Relaxed structures from a DFT study of the aqueous cleavage of the Si-C bond of SiF3-CH3 (a cluster model of a low-k organosilicate) by acid hydrolysis with H3O⁺; 4 further explicit waters

They can include metastable forms and fragments. Learned potentials proposed many of the starting structures.

The reactants' complex (1 C, 3 F, 14 H, 5 O and 1 Si atoms, charge +1, singlet), relaxed in B3LYP-D4 in a continuum of water:
24
pbc="F F F"
F 3.274 -1.738 -0.562
Si 2.174 -0.574 -0.595
F 0.984 -1.115 0.322
F 2.842 0.631 0.215
C 1.683 -0.151 -2.291
O 0.342 1.123 2.679
O -1.576 -1.777 -1.798
O -1.665 -0.741 2.273
O -2.046 0.126 -0.103
O -0.12 1.797 0.043
H 2.548 0.256 -2.838
H 0.877 0.596 -2.285
H 1.334 -1.057 -2.812
H 0.207 1.787 3.374
H 1.225 0.755 2.849
H -1.293 0.828 -0.138
H -0.365 2.729 -0.072
H -2.382 -2.046 -2.268
H -2.403 -0.612 2.89
H -0.963 -0.106 2.557
H -1.977 -0.278 0.841
H -1.849 -0.607 -0.783
H 0.102 1.692 0.999
H -0.953 -1.519 -2.497

The products' complex (1 C, 3 F, 14 H, 5 O and 1 Si atoms, charge +1, singlet), relaxed in B3LYP-D4 in a continuum of water:
24
pbc="F F F"
F -1.853 0.356 2.874
Si -0.84 1.394 2.229
F -0.528 2.476 3.349
F -1.624 2.174 1.09
C -1.913 -0.944 -0.508
O 0.484 0.722 1.672
O 1.475 0.996 -0.787
O 1.842 -1.556 -1.106
O 1.059 -1.703 1.564
O -0.416 1.944 -2.192
H -0.846 -0.69 -0.566
H -2.175 -1.195 0.53
H -2.514 -0.084 -0.84
H 1.135 1.014 0.154
H 2.737 -1.825 -1.371
H 1.395 -1.791 0.642
H 1.628 0.014 -1.001
H 0.714 1.358 -1.391
H 1.799 -1.95 2.142
H 1.241 -1.996 -1.73
H -2.12 -1.808 -1.155
H 0.714 -0.305 1.697
H -0.204 2.04 -3.135
H -1.192 1.36 -2.161

An intermediate (1 C, 3 F, 14 H, 5 O and 1 Si atoms, charge +1, singlet), relaxed in B3LYP-D4 in a continuum of water:
24
pbc="F F F"
F -1.856 -2.753 1.546
Si -0.477 -2.114 0.921
F 0.438 -3.3 1.745
F -1.506 -0.808 0.275
C 0.066 -2.585 -0.795
O -1.031 2.912 0.526
O -1.095 1.07 -1.341
O 1.078 1.367 1.027
O 0.299 -0.894 1.817
O 1.516 0.976 -1.566
H 0.734 -3.457 -0.807
H -0.811 -2.801 -1.427
H 0.592 -1.736 -1.26
H 1.983 1.654 -2.084
H -0.866 3.845 0.309
H -1.777 2.911 1.15
H -1.179 1.867 -0.725
H -1.27 0.267 -0.742
H 1.385 1.229 0.08
H 0.3 1.999 0.966
H 0.968 -1.236 2.433
H 0.721 0.442 1.361
H -0.113 1.023 -1.58
H 1.9 0.123 -1.831

An intermediate (1 C, 3 F, 14 H, 5 O and 1 Si atoms, charge +1, singlet), relaxed in B3LYP-D4 in a continuum of water:
24
pbc="F F F"
F -3.027 -0.541 -1.36
Si -2.118 -1.386 -0.302
F -1.638 -2.879 -0.742
F -3.466 -1.975 0.491
C -1.288 -0.521 1.107
O 1.326 1.659 2.343
O -0.643 -0.829 -1.53
O 1.866 -1.376 -0.609
O -0.221 1.861 -1.57
O 1.849 1.198 -0.111
H -0.27 -0.916 1.249
H -1.849 -0.636 2.045
H -1.19 0.552 0.881
H 1.645 1.364 0.887
H 0.695 1.007 2.693
H -0.027 2.317 -2.406
H -0.561 0.153 -1.639
H 0.258 -1.135 -1.254
H 2.557 -1.682 -1.218
H 1.922 -1.956 0.169
H -0.9 2.397 -1.127
H 2.104 1.597 2.921
H 1.914 0.2 -0.263
H 1.063 1.526 -0.657
